Relaxed structures from a DFT study of these cases:
- MoCl5 adsorbed on a full inhibitor layer of acetic acid (bound by AcOH → C2H3O2* + ½ H2; 6.8 per nm²) on bare Co(0001)
- the reaction MoCl5 → MoCl4* + Cl* at a full inhibitor layer of acetic acid (bound by AcOH → C2H3O2* + ½ H2; 6.8 per nm²) on bare Co(0001)
- the reaction [C2H3O2]* + MoCl5 → Cl* + [C2H3O2]MoCl4* at a full inhibitor layer of acetic acid (bound by AcOH → C2H3O2* + ½ H2; 6.8 per nm²) on bare Co(0001)
- MoCl5 adsorbed on a full inhibitor layer of acetic acid (bound by AcOH → C2H3O2* + ½ H2; 6.8 per nm²), less one molecule per cell, on bare Co(0001)
- the reaction [C2H3O2]* + MoCl5 → Cl* + [C2H3O2]MoCl4* at a full inhibitor layer of acetic acid (bound by AcOH → C2H3O2* + ½ H2; 6.8 per nm²), less one molecule per cell, on bare Co(0001)
- the reaction MoCl5 → MoCl5* (between the inhibitors) at a full inhibitor layer of acetic acid (bound by AcOH → C2H3O2* + ½ H2; 6.8 per nm²), less one molecule per cell, on bare Co(0001)

They can include metastable forms and reference structures, such as a clean host or a free molecule. Learned potentials proposed many of the starting structures, and made any amorphous part.

A slab (C20Cl5Co112H30MoO20, net moment 205.2 μB), relaxed in r2SCAN+rVV10 with the first 56 atoms held:
188
Lattice="13.0347 0 0 -6.5174 11.2884 0 0 0 27.5" pbc="T T F"
Co 3.724 0.537 6
Co 10.242 0.537 6
Co -0.466 1.344 6
Co 6.052 1.344 6
Co 1.862 2.15 6
Co 8.38 2.15 6
Co 4.19 2.957 6
Co 10.707 2.957 6
Co 0 3.763 6
Co 6.517 3.763 6
Co 2.328 4.569 6
Co 8.845 4.569 6
Co -1.862 5.375 6
Co 4.655 5.375 6
Co 0.465 6.182 6
Co 6.983 6.182 6
Co -3.724 6.988 6
Co 2.793 6.988 6
Co -1.397 7.794 6
Co 5.121 7.794 6
Co 0.931 8.601 6
Co 7.448 8.601 6
Co -3.259 9.407 6
Co 3.259 9.407 6
Co -0.931 10.213 6
Co 5.586 10.213 6
Co -5.121 11.02 6
Co 1.397 11.02 6
Co 5.121 0.269 8.001
Co 11.638 0.269 8.001
Co 0.931 1.075 8.001
Co 7.448 1.075 8.001
Co 3.259 1.881 8.001
Co 9.776 1.881 8.001
Co -0.931 2.688 8.001
Co 5.586 2.688 8.001
Co 1.397 3.494 8.001
Co 7.914 3.494 8.001
Co 3.724 4.3 8.001
Co 10.242 4.3 8.001
Co -0.465 5.107 8.001
Co 6.052 5.107 8.001
Co 1.862 5.913 8.001
Co 8.38 5.913 8.001
Co -2.328 6.719 8.001
Co 4.19 6.719 8.001
Co 0 7.526 8.001
Co 6.517 7.526 8.001
Co -4.19 8.332 8.001
Co 2.328 8.332 8.001
Co -1.862 9.138 8.001
Co 4.655 9.138 8.001
Co 0.466 9.945 8.001
Co 6.983 9.945 8.001
Co -3.724 10.751 8.001
Co 2.793 10.751 8.001
Co 10.26 0.536 10.034
Co -0.461 1.355 10.024
Co 1.878 2.168 10.028
Co 8.382 2.178 10.022
Co 4.215 2.98 10.05
Co 10.735 2.985 10.046
Co 0.459 6.201 10.043
Co 7.005 6.174 10.043
Co 2.817 6.996 10.029
Co 7.465 8.617 10.031
Co 3.283 9.429 10.04
Co 3.744 0.532 10.068
Co 6.041 1.352 10.066
Co 0.008 3.754 10.096
Co 6.533 3.765 10.07
Co 2.331 4.558 10.063
Co 8.859 4.573 10.106
Co -1.862 5.388 10.074
Co 4.649 5.381 10.092
Co -3.703 6.976 10.076
Co -1.391 7.801 10.103
Co 5.109 7.795 10.065
Co 0.917 8.618 10.072
Co -3.229 9.428 10.057
Co -0.914 10.225 10.092
Co 5.61 10.192 10.095
Co -5.107 11.003 10.08
Co 1.408 11.009 10.066
Co 0.968 1.117 11.904
Co 7.461 1.092 11.897
Co 3.258 1.877 11.943
Co 9.79 1.885 11.889
Co 1.884 5.942 11.908
Co 6.532 7.553 11.898
Co -4.161 8.329 11.947
Co 2.34 8.372 11.922
Co 11.688 0.29 11.965
Co -0.949 2.633 12.023
Co 5.582 2.709 12.031
Co 3.685 4.28 12.015
Co -0.444 5.121 11.979
Co 6.068 5.121 11.984
Co 8.36 5.912 12.032
Co 0.025 7.519 12.034
Co 4.623 9.129 12.027
Co -1.85 9.157 12.047
Co -3.719 10.754 12.03
Co 2.826 10.82 12.017
Co 5.15 0.291 12.06
Co 7.928 3.467 12.065
Co 1.386 3.575 12.118
Co 10.263 4.301 12.05
Co -2.313 6.718 12.085
Co 4.272 6.732 12.129
Co 0.521 9.956 12.081
Co 6.979 10.011 12.145
O 2.541 7.107 13.534
O 7.56 8.288 13.547
O 2.057 1.792 13.623
O 0.458 4.447 13.741
O 5.267 5.873 13.739
O 6.011 10.941 13.734
O 5.225 0.457 14.01
O -0.758 2.604 14.042
O 5.563 2.657 13.984
O 8.163 3.24 14.001
O 10.163 4.227 13.993
O 3.586 4.442 14.031
O 8.08 6.179 14.035
O -2.299 6.88 14.043
O 0.391 7.321 14.044
O -1.94 9.079 13.97
O 0.851 9.991 14.037
O -4.036 10.93 14.037
O 2.67 11.281 13.952
O 4.669 9.192 14.053
C 2.2 0.781 14.438
C 1.564 7.177 14.407
C 7.76 7.314 14.409
C -0.196 3.616 14.497
C 4.524 5.119 14.496
C 5.311 10.161 14.505
C 5.425 1.559 14.589
C 9.169 3.735 14.59
C -2.089 7.995 14.598
C 1.758 10.662 14.591
C 1.951 7.051 15.835
C 7.579 7.665 15.835
C 1.989 1.074 15.883
C -0.237 3.957 15.947
C 4.863 5.111 15.94
H 0.928 1.289 16.03
H 5.885 4.737 16.039
H -0.715 4.935 16.041
H 2.193 6.002 16.025
H 2.857 7.622 16.039
H 8.022 8.641 16.032
C 5.323 10.5 15.95
H 11.407 0.209 16.064
C 5.528 1.564 16.087
C 9.191 3.711 16.088
H 6.509 7.754 16.052
C -1.998 8.066 16.094
C 1.794 10.71 16.09
H 2.542 1.972 16.16
H 0.779 4.048 16.333
H -0.974 8.344 16.349
H 6.352 10.55 16.304
H 8.655 0.397 16.432
H 6.559 1.797 16.36
H 9.716 2.811 16.42
H 4.854 6.121 16.357
H 2.281 0.231 16.506
H 5.251 0.596 16.497
H 4.906 2.35 16.509
H -0.791 3.215 16.515
H 8.182 3.694 16.493
H 4.181 4.483 16.508
H 9.733 4.576 16.465
H 8.002 6.904 16.485
H 1.142 7.354 16.494
H -2.648 8.854 16.474
H 2.51 9.969 16.452
H 0.816 10.477 16.503
H -2.252 7.118 16.562
H 4.788 9.771 16.553
Cl 4.623 7.857 18.236
Cl 7.414 9.571 18.715
Cl 6.941 5.587 18.798
Mo 6.598 7.666 19.679
Cl 8.533 7.471 20.946
Cl 5.263 7.874 21.46

A slab (C20Cl5Co112H30MoO20, net moment 205.2 μB), relaxed in r2SCAN+rVV10 with the first 56 atoms held:
188
Lattice="13.0347 0 0 -6.5174 11.2884 0 0 0 27.5" pbc="T T F"
Co 3.724 0.537 6
Co 10.242 0.537 6
Co -0.466 1.344 6
Co 6.052 1.344 6
Co 1.862 2.15 6
Co 8.38 2.15 6
Co 4.19 2.957 6
Co 10.707 2.957 6
Co 0 3.763 6
Co 6.517 3.763 6
Co 2.328 4.569 6
Co 8.845 4.569 6
Co -1.862 5.375 6
Co 4.655 5.375 6
Co 0.465 6.182 6
Co 6.983 6.182 6
Co -3.724 6.988 6
Co 2.793 6.988 6
Co -1.397 7.794 6
Co 5.121 7.794 6
Co 0.931 8.601 6
Co 7.448 8.601 6
Co -3.259 9.407 6
Co 3.259 9.407 6
Co -0.931 10.213 6
Co 5.586 10.213 6
Co -5.121 11.02 6
Co 1.397 11.02 6
Co 5.121 0.269 8.001
Co 11.638 0.269 8.001
Co 0.931 1.075 8.001
Co 7.448 1.075 8.001
Co 3.259 1.881 8.001
Co 9.776 1.881 8.001
Co -0.931 2.688 8.001
Co 5.586 2.688 8.001
Co 1.397 3.494 8.001
Co 7.914 3.494 8.001
Co 3.724 4.3 8.001
Co 10.242 4.3 8.001
Co -0.465 5.107 8.001
Co 6.052 5.107 8.001
Co 1.862 5.913 8.001
Co 8.38 5.913 8.001
Co -2.328 6.719 8.001
Co 4.19 6.719 8.001
Co 0 7.526 8.001
Co 6.517 7.526 8.001
Co -4.19 8.332 8.001
Co 2.328 8.332 8.001
Co -1.862 9.138 8.001
Co 4.655 9.138 8.001
Co 0.466 9.945 8.001
Co 6.983 9.945 8.001
Co -3.724 10.751 8.001
Co 2.793 10.751 8.001
Co -0.469 1.355 10.025
Co 1.873 2.169 10.032
Co 8.394 2.159 10.025
Co 0.458 6.203 10.042
Co 7.003 6.18 10.038
Co 2.817 6.995 10.024
Co 7.465 8.62 10.039
Co 3.279 9.432 10.05
Co 3.738 0.528 10.067
Co 10.245 0.542 10.06
Co 6.041 1.352 10.068
Co 4.216 2.972 10.052
Co 10.721 2.976 10.07
Co 0.007 3.754 10.1
Co 6.522 3.763 10.054
Co 2.331 4.551 10.062
Co 8.863 4.589 10.07
Co -1.856 5.389 10.062
Co 4.643 5.381 10.088
Co -3.7 6.985 10.083
Co -1.392 7.806 10.101
Co 5.108 7.795 10.068
Co 0.918 8.619 10.067
Co -3.235 9.429 10.06
Co -0.918 10.224 10.092
Co 5.599 10.196 10.092
Co -5.112 11.005 10.08
Co 1.41 11.008 10.072
Co 0.949 1.109 11.909
Co 7.446 1.072 11.901
Co 3.263 1.877 11.94
Co 1.89 5.931 11.894
Co 6.545 7.556 11.906
Co 2.334 8.362 11.919
Co 11.653 0.295 11.97
Co 9.774 1.91 11.997
Co -0.956 2.633 12.019
Co 5.62 2.714 12.044
Co 7.933 3.496 11.965
Co 3.701 4.26 12.014
Co 10.271 4.334 12.018
Co -0.438 5.122 11.979
Co 6.079 5.12 11.968
Co 8.361 5.901 12.031
Co 0.026 7.53 12.03
Co -4.179 8.326 11.972
Co 4.635 9.111 12.027
Co -1.869 9.165 12.048
Co -3.743 10.753 12.037
Co 2.821 10.786 12.046
Co 5.117 0.309 12.057
Co 1.387 3.572 12.141
Co -2.309 6.731 12.081
Co 4.272 6.716 12.122
Co 0.49 9.967 12.077
Co 6.962 10.02 12.13
O 2.54 7.101 13.519
O 2.017 1.818 13.588
O 7.602 8.233 13.615
O 8.707 2.522 13.675
O 5.283 5.888 13.714
O 5.996 10.925 13.743
O 0.444 4.444 13.762
O 5.072 0.547 14
O -0.798 2.617 14.038
O 5.852 2.635 14.016
O 10.095 4.232 14.003
O 3.686 4.368 14.028
O 8.075 6.096 14.045
O -2.295 6.878 14.036
O 0.39 7.329 14.026
O -1.984 9.084 13.97
O 0.699 10.062 14.03
O -4.084 10.965 14.05
O 2.736 10.969 14.015
O 4.757 9.1 14.055
C 2.174 0.827 14.43
C 9.303 3.385 14.444
C 1.552 7.104 14.386
C 7.758 7.227 14.441
C -0.259 3.641 14.503
C 4.593 5.094 14.48
C 5.345 10.1 14.507
C 5.486 1.573 14.603
C -2.106 7.995 14.595
C 1.724 10.499 14.617
H 2.137 5.729 15.846
C 1.91 6.798 15.788
C 2.007 1.172 15.869
C 8.979 3.328 15.897
C -0.414 4.021 15.933
C 4.959 5.096 15.915
C 7.525 7.526 15.88
H 0.951 1.395 16.044
H 7.899 3.433 16.014
H 5.999 4.779 16.005
H -0.892 5.004 15.96
H 6.468 7.763 16.018
C 5.35 10.422 15.961
H 11.47 0.143 16.084
C 5.57 1.513 16.101
H 2.567 2.08 16.099
H 2.815 7.333 16.073
C -2.001 8.048 16.09
C 1.759 10.425 16.116
H 8.095 8.412 16.162
H 9.256 2.349 16.295
H 4.905 6.106 16.321
H -0.94 8.087 16.348
H 6.377 10.428 16.329
H 6.621 1.528 16.396
H 0.559 4.122 16.418
H 9.493 4.115 16.44
H 2.378 9.577 16.42
H 8.737 0.03 16.537
H 2.322 0.353 16.51
H 5.115 0.597 16.47
H -1.021 3.296 16.468
H 4.32 4.438 16.495
H 7.788 6.682 16.513
H 1.105 7.021 16.483
H -2.462 8.959 16.469
H 4.76 9.71 16.531
H 0.761 10.281 16.521
H 5.1 2.383 16.559
H -2.44 7.167 16.553
Cl 2.441 4.101 18.35
Cl 4.237 7.79 18.374
Cl 5.466 4.903 19.267
Cl 1.197 6.984 19.259
Mo 3.331 5.942 19.398
Cl 3.322 5.931 21.623

A slab (C20Co112H30O20, net moment 202.9 μB), relaxed in r2SCAN+rVV10 with the first 56 atoms held:
182
Lattice="13.0347 0 0 -6.5174 11.2884 0 0 0 25" pbc="T T F"
Co 3.724 0.537 6
Co 10.242 0.537 6
Co -0.466 1.344 6
Co 6.052 1.344 6
Co 1.862 2.15 6
Co 8.38 2.15 6
Co 4.19 2.957 6
Co 10.707 2.957 6
Co 0 3.763 6
Co 6.517 3.763 6
Co 2.328 4.569 6
Co 8.845 4.569 6
Co -1.862 5.375 6
Co 4.655 5.375 6
Co 0.465 6.182 6
Co 6.983 6.182 6
Co -3.724 6.988 6
Co 2.793 6.988 6
Co -1.397 7.794 6
Co 5.121 7.794 6
Co 0.931 8.601 6
Co 7.448 8.601 6
Co -3.259 9.407 6
Co 3.259 9.407 6
Co -0.931 10.213 6
Co 5.586 10.213 6
Co -5.121 11.02 6
Co 1.397 11.02 6
Co 5.121 0.269 8.001
Co 11.638 0.269 8.001
Co 0.931 1.075 8.001
Co 7.448 1.075 8.001
Co 3.259 1.881 8.001
Co 9.776 1.881 8.001
Co -0.931 2.688 8.001
Co 5.586 2.688 8.001
Co 1.397 3.494 8.001
Co 7.914 3.494 8.001
Co 3.724 4.3 8.001
Co 10.242 4.3 8.001
Co -0.465 5.107 8.001
Co 6.052 5.107 8.001
Co 1.862 5.913 8.001
Co 8.38 5.913 8.001
Co -2.328 6.719 8.001
Co 4.19 6.719 8.001
Co 0 7.526 8.001
Co 6.517 7.526 8.001
Co -4.19 8.332 8.001
Co 2.328 8.332 8.001
Co -1.862 9.138 8.001
Co 4.655 9.138 8.001
Co 0.466 9.945 8.001
Co 6.983 9.945 8.001
Co -3.724 10.751 8.001
Co 2.793 10.751 8.001
Co -0.466 1.356 10.025
Co 1.877 2.17 10.03
Co 8.396 2.16 10.024
Co 0.463 6.204 10.044
Co 7.003 6.18 10.041
Co 2.817 6.997 10.024
Co 7.466 8.618 10.035
Co 3.28 9.435 10.049
Co 3.74 0.532 10.068
Co 10.248 0.546 10.059
Co 6.041 1.355 10.066
Co 4.218 2.974 10.06
Co 10.723 2.978 10.07
Co 0.008 3.756 10.097
Co 6.526 3.767 10.057
Co 2.335 4.554 10.066
Co 8.866 4.589 10.07
Co -1.854 5.394 10.068
Co 4.645 5.38 10.094
Co -3.698 6.988 10.081
Co -1.387 7.807 10.103
Co 5.111 7.795 10.071
Co 0.922 8.621 10.072
Co -3.234 9.429 10.062
Co -0.914 10.227 10.094
Co 5.598 10.197 10.086
Co -5.112 11.006 10.076
Co 1.412 11.007 10.069
Co 0.959 1.12 11.902
Co 7.447 1.073 11.891
Co 3.253 1.88 11.945
Co 1.901 5.945 11.897
Co 6.552 7.56 11.908
Co 2.345 8.344 11.924
Co 11.659 0.291 11.968
Co 9.771 1.91 11.993
Co -0.95 2.631 12.018
Co 5.62 2.72 12.045
Co 7.938 3.489 11.961
Co 3.698 4.263 12.026
Co 10.281 4.333 12.018
Co -0.433 5.123 11.976
Co 6.071 5.121 11.975
Co 8.359 5.892 12.022
Co 0.029 7.529 12.032
Co -4.191 8.326 11.967
Co 4.637 9.104 12.024
Co -1.866 9.169 12.041
Co -3.743 10.748 12.029
Co 2.827 10.783 12.036
Co 5.118 0.313 12.053
Co 1.38 3.582 12.131
Co -2.313 6.736 12.078
Co 4.281 6.706 12.128
Co 0.498 9.968 12.072
Co 6.959 10.027 12.113
O 2.039 1.795 13.632
O 2.526 7.116 13.595
O 8.726 2.52 13.706
O 7.622 8.204 13.651
O 0.475 4.426 13.8
O 5.258 5.894 13.795
O 6.017 10.9 13.773
O 5.082 0.55 14.012
O 5.837 2.652 14.041
O 10.122 4.232 14.016
O 8.071 6.051 14.048
O -1.97 9.1 13.974
O 0.708 10.073 14.045
O 2.756 10.968 14.021
O -0.786 2.601 14.052
O 3.652 4.368 14.068
O -2.328 6.897 14.051
O 0.36 7.335 14.059
O 4.762 9.076 14.069
O -4.071 10.928 14.056
C 2.18 0.786 14.439
C 1.524 7.129 14.422
C 7.769 7.184 14.444
C 9.32 3.393 14.451
C -0.23 3.615 14.514
C 4.54 5.111 14.524
C 5.365 10.069 14.515
C 5.48 1.58 14.608
C -2.121 8.016 14.592
C 1.734 10.522 14.614
C 1.979 1.098 15.888
C 8.977 3.367 15.907
H 2.09 5.782 15.919
C 1.858 6.847 15.85
C 7.537 7.466 15.894
H 0.92 1.32 16.039
H 7.893 3.459 15.999
C -0.38 3.974 15.96
H -0.858 4.956 16.002
C 4.843 5.129 15.991
H 6.48 7.708 16.021
C 5.374 10.371 15.982
H 11.47 0.08 16.122
C 5.556 1.518 16.112
H 2.544 1.995 16.145
H 5.861 4.759 16.125
H 2.751 7.401 16.138
C -2.023 8.086 16.092
C 1.76 10.497 16.122
H 8.113 8.344 16.187
H 9.267 2.403 16.332
H -0.967 8.202 16.341
H 6.404 10.39 16.341
H 6.605 1.542 16.413
H 0.601 4.054 16.43
H 9.473 4.178 16.433
H 4.811 6.152 16.365
H 2.405 9.678 16.445
H 8.708 0.131 16.511
H 2.278 0.26 16.513
H 5.102 0.598 16.475
H -0.989 3.239 16.481
H 4.144 4.505 16.545
H 7.8 6.608 16.508
H 1.022 7.08 16.506
H -2.546 8.97 16.457
H 4.797 9.638 16.54
H 0.761 10.341 16.521
H 5.069 2.386 16.555
H -2.411 7.182 16.559

A slab (C20Cl5Co112H30MoO20, net moment 206.4 μB), relaxed in r2SCAN+rVV10 with the first 56 atoms held:
188
Lattice="13.0347 0 0 -6.5174 11.2884 0 0 0 27.5" pbc="T T F"
Co 3.724 0.537 6
Co 10.242 0.537 6
Co -0.466 1.344 6
Co 6.052 1.344 6
Co 1.862 2.15 6
Co 8.38 2.15 6
Co 4.19 2.957 6
Co 10.707 2.957 6
Co 0 3.763 6
Co 6.517 3.763 6
Co 2.328 4.569 6
Co 8.845 4.569 6
Co -1.862 5.375 6
Co 4.655 5.375 6
Co 0.465 6.182 6
Co 6.983 6.182 6
Co -3.724 6.988 6
Co 2.793 6.988 6
Co -1.397 7.794 6
Co 5.121 7.794 6
Co 0.931 8.601 6
Co 7.448 8.601 6
Co -3.259 9.407 6
Co 3.259 9.407 6
Co -0.931 10.213 6
Co 5.586 10.213 6
Co -5.121 11.02 6
Co 1.397 11.02 6
Co 5.121 0.269 8.001
Co 11.638 0.269 8.001
Co 0.931 1.075 8.001
Co 7.448 1.075 8.001
Co 3.259 1.881 8.001
Co 9.776 1.881 8.001
Co -0.931 2.688 8.001
Co 5.586 2.688 8.001
Co 1.397 3.494 8.001
Co 7.914 3.494 8.001
Co 3.724 4.3 8.001
Co 10.242 4.3 8.001
Co -0.465 5.107 8.001
Co 6.052 5.107 8.001
Co 1.862 5.913 8.001
Co 8.38 5.913 8.001
Co -2.328 6.719 8.001
Co 4.19 6.719 8.001
Co 0 7.526 8.001
Co 6.517 7.526 8.001
Co -4.19 8.332 8.001
Co 2.328 8.332 8.001
Co -1.862 9.138 8.001
Co 4.655 9.138 8.001
Co 0.466 9.945 8.001
Co 6.983 9.945 8.001
Co -3.724 10.751 8.001
Co 2.793 10.751 8.001
Co 10.71 2.979 10.019
Co 0.017 3.771 10.046
Co -1.863 5.374 10.032
Co -3.723 6.984 10.036
Co 0.942 8.602 10.019
Co 7.446 8.627 10.044
Co -3.24 9.415 10.029
Co 3.277 9.398 9.998
Co -0.941 10.228 10.042
Co -5.115 11.036 10.036
Co 1.412 11.037 10.016
Co 3.743 0.553 10.1
Co 10.287 0.557 10.056
Co -0.458 1.331 10.083
Co 6.063 1.334 10.087
Co 1.887 2.191 10.088
Co 8.363 2.165 10.076
Co 4.209 2.964 10.054
Co 6.53 3.767 10.058
Co 2.337 4.572 10.079
Co 8.84 4.576 10.115
Co 4.67 5.386 10.097
Co 0.51 6.208 10.075
Co 6.995 6.211 10.093
Co 2.833 6.977 10.072
Co -1.373 7.807 10.071
Co 5.135 7.791 10.08
Co 5.568 10.232 10.125
Co -0.938 2.688 11.926
Co -0.49 5.175 11.933
Co -4.172 8.338 11.931
Co 2.364 8.35 11.931
Co 0.472 9.962 11.902
Co 2.829 10.748 11.875
Co 7.464 1.006 12.014
Co 1.03 1.11 11.979
Co 9.776 1.88 11.953
Co 5.633 2.69 11.991
Co 3.728 4.248 12.005
Co 10.293 4.308 12
Co 6.09 5.065 12.013
Co 1.904 5.934 12.032
Co -2.34 6.757 11.968
Co 6.539 7.622 12.014
Co 4.602 9.107 12.004
Co -1.828 9.17 11.998
Co 6.97 9.991 11.983
Co -3.749 10.67 11.953
Co 5.111 0.284 12.096
Co 3.236 1.854 12.076
Co 8.011 3.433 12.106
Co 1.313 3.571 12.069
Co 8.365 5.874 12.086
Co 4.213 6.684 12.109
Co -0.012 7.546 12.077
Co 11.732 0.322 12.368
O 9.92 0.531 13.563
O -3.443 7.377 13.643
O 7.159 5.503 13.728
O -0.558 6.27 13.655
O 2.17 1.339 13.801
Cl 1.19 8.956 13.819
O -0.88 2.178 13.864
O 5.758 2.659 13.927
O 3.644 4.214 13.947
O -3.993 10.44 13.936
O 6.21 10.607 13.888
O 7.761 0.701 14.031
O 8.523 3.209 14.022
O 0.842 3.583 14.032
O 10.343 4.493 14
O 1.618 6.063 14.027
O 6.769 7.666 14.028
O -1.838 8.888 13.992
O 4.502 9.186 14.011
O 5.017 0.557 14.056
O 4.311 6.34 14.056
C 8.922 0.537 14.412
C -2.701 8.112 14.425
C 2.379 0.263 14.476
C -0.021 2.836 14.54
C 0.462 6.176 14.455
C 6.92 6.522 14.487
C 5.42 1.637 14.579
C 9.439 3.855 14.602
C 3.89 5.269 14.587
C 5.418 9.829 14.552
C 9.251 0.279 15.84
C 0.166 6.297 15.905
C -2.957 7.995 15.888
C 2.406 0.366 15.966
C -0.096 2.741 16.035
C 6.877 6.259 15.956
C 5.645 9.731 16.027
H 2.77 10.483 15.982
H 10.229 0.69 16.084
C 5.503 1.75 16.071
C 9.462 3.821 16.106
C 3.678 5.233 16.072
H 6.654 5.21 16.132
H -0.762 5.783 16.147
H 0.01 7.361 16.11
H -3.957 8.39 16.081
H -2.944 6.946 16.185
H 6.643 9.32 16.184
H 1.409 0.131 16.346
H 2.667 1.373 16.278
H -0.488 1.772 16.339
H 6.502 2.105 16.329
H 2.823 4.593 16.283
H 4.789 2.504 16.409
H 10.042 2.954 16.427
H -0.778 3.512 16.399
H 7.858 6.476 16.383
H 6.14 6.899 16.436
H -3.407 10.931 16.372
H 8.476 0.674 16.492
H 0.88 2.919 16.48
H 8.455 3.711 16.502
H 9.939 4.711 16.513
H 0.988 5.936 16.517
H 3.515 6.234 16.464
H -2.222 8.559 16.457
H 4.898 9.093 16.493
H 5.621 10.722 16.482
H 5.307 0.804 16.563
H 4.549 4.799 16.565
Cl -0.047 9.857 17.369
Cl 2.786 8.178 18.351
Mo 0.609 8.463 19.05
Cl -0.849 6.704 19.206
Cl 0.287 9.406 21.08

A slab (C20Cl5Co112H30MoO20, net moment 205.8 μB), relaxed in r2SCAN+rVV10 with the first 56 atoms held:
188
Lattice="13.0347 0 0 -6.5174 11.2884 0 0 0 27.5" pbc="T T F"
Co 3.724 0.537 6
Co 10.242 0.537 6
Co -0.466 1.344 6
Co 6.052 1.344 6
Co 1.862 2.15 6
Co 8.38 2.15 6
Co 4.19 2.957 6
Co 10.707 2.957 6
Co 0 3.763 6
Co 6.517 3.763 6
Co 2.328 4.569 6
Co 8.845 4.569 6
Co -1.862 5.375 6
Co 4.655 5.375 6
Co 0.465 6.182 6
Co 6.983 6.182 6
Co -3.724 6.988 6
Co 2.793 6.988 6
Co -1.397 7.794 6
Co 5.121 7.794 6
Co 0.931 8.601 6
Co 7.448 8.601 6
Co -3.259 9.407 6
Co 3.259 9.407 6
Co -0.931 10.213 6
Co 5.586 10.213 6
Co -5.121 11.02 6
Co 1.397 11.02 6
Co 5.121 0.269 8.001
Co 11.638 0.269 8.001
Co 0.931 1.075 8.001
Co 7.448 1.075 8.001
Co 3.259 1.881 8.001
Co 9.776 1.881 8.001
Co -0.931 2.688 8.001
Co 5.586 2.688 8.001
Co 1.397 3.494 8.001
Co 7.914 3.494 8.001
Co 3.724 4.3 8.001
Co 10.242 4.3 8.001
Co -0.465 5.107 8.001
Co 6.052 5.107 8.001
Co 1.862 5.913 8.001
Co 8.38 5.913 8.001
Co -2.328 6.719 8.001
Co 4.19 6.719 8.001
Co 0 7.526 8.001
Co 6.517 7.526 8.001
Co -4.19 8.332 8.001
Co 2.328 8.332 8.001
Co -1.862 9.138 8.001
Co 4.655 9.138 8.001
Co 0.466 9.945 8.001
Co 6.983 9.945 8.001
Co -3.724 10.751 8.001
Co 2.793 10.751 8.001
Co 3.739 0.548 9.984
Co 10.28 0.541 10.028
Co 4.194 2.971 10.038
Co 6.513 3.767 10.027
Co 2.343 4.558 10.049
Co 8.868 4.578 10.028
Co 0.474 6.218 10.034
Co -3.688 7.009 10.04
Co 7.451 8.598 10.046
Co -0.904 10.211 10.038
Co 5.588 10.216 10.018
Co 6.09 1.333 10.096
Co -0.438 1.36 10.105
Co 1.818 2.149 10.09
Co 8.381 2.13 10.056
Co 10.734 2.986 10.051
Co 0 3.788 10.052
Co -1.857 5.4 10.065
Co 4.655 5.379 10.112
Co 6.977 6.173 10.052
Co 2.83 7.021 10.063
Co -1.377 7.804 10.097
Co 5.125 7.783 10.066
Co 0.957 8.622 10.092
Co -3.227 9.436 10.057
Co 3.273 9.424 10.066
Co 1.431 11.05 10.135
Co -5.123 11.061 10.092
Co 4.993 0.274 11.924
Co 3.187 1.877 11.893
Co 9.828 1.895 11.93
Co 7.94 3.5 11.894
Co 1.9 5.931 11.882
Co 8.409 5.975 11.926
Co -4.154 8.382 11.941
Co 7.014 9.953 11.948
Co 11.709 0.263 11.978
Co -0.949 2.675 12.01
Co 5.569 2.679 11.958
Co 1.376 3.548 12.032
Co 10.216 4.366 12.013
Co 6.109 5.018 12.018
Co -0.44 5.131 11.951
Co 0.071 7.522 12.044
Co 6.544 7.498 12.017
Co 2.371 8.367 12.046
Co -1.778 9.146 12.026
Co 4.735 9.107 11.975
Co 0.463 10.012 12.007
Co -3.758 10.764 12
Co 2.888 10.782 12.006
Co 3.718 4.26 12.059
Co 4.213 6.675 12.081
Co -2.308 6.75 12.072
Co 7.355 1.095 12.368
Co 0.939 1.149 12.612
O 8.729 2.362 13.575
O 7.576 6.833 13.645
O 0.545 4.432 13.719
O 4.458 0.551 13.831
Cl -4.667 9.684 13.837
O 12.049 0.064 13.902
O 6.005 2.151 13.858
O 5.091 9.158 13.882
O 0.654 10.886 13.873
O -0.963 2.821 14.021
O 3.725 4.296 14.041
O 9.753 4.281 14.024
O 4.274 6.461 14.026
O -2.463 6.971 14.024
O 0.333 7.212 13.989
O 2.279 8.293 14.016
O -1.709 9.075 13.972
O 2.867 10.921 14.013
O 6.596 4.885 14.052
O 1.582 1.398 14.409
C 5.176 1.373 14.448
C 9.185 3.248 14.412
C -0.375 3.85 14.42
C 7.203 5.899 14.451
C 5.289 10.248 14.485
C 1.75 10.82 14.548
C 4.069 5.369 14.62
C 1.358 7.649 14.582
C -2.101 8.048 14.586
H -1.564 5.212 15.427
H 2.037 3.581 15.49
C 1.674 1.484 15.663
C -0.788 4.49 15.701
C 5.096 1.428 15.933
C 9.009 2.944 15.858
C 7.581 6.112 15.877
H 8.668 6.219 15.914
H 7.967 2.676 16.042
C 1.501 7.336 16.044
C 5.291 10.217 15.969
C 1.637 10.662 16.03
H 9.636 2.079 16.093
C 4.281 5.342 16.109
H 1.665 6.262 16.136
C -2.205 8.142 16.077
H 0.032 5.027 16.163
H 7.156 7.06 16.216
H 4.281 0.811 16.3
H 6.034 1.054 16.346
H 4.981 2.46 16.263
C 1.927 2.832 16.266
H 5.081 4.633 16.324
H -3.218 8.471 16.322
H 4.737 9.352 16.33
H 0.724 10.127 16.285
H 6.332 10.127 16.286
O 1.596 0.471 16.424
H -1.205 3.749 16.38
H 2.514 10.156 16.422
H 4.904 11.148 16.376
H 8.107 0.362 16.491
H 9.306 3.785 16.478
H 7.254 5.299 16.517
H 4.558 6.327 16.473
H 2.351 7.855 16.477
H -1.52 8.896 16.461
H 3.392 4.991 16.629
H -2.031 7.179 16.555
H 0.584 7.571 16.583
H 2.832 2.779 16.869
H 1.115 3.077 16.952
Cl -5.054 9.284 18.103
Cl -0.518 1.484 18.366
Mo 1.371 0.217 18.576
Cl 3.374 1.209 18.933
Cl -5.517 11.134 20.817
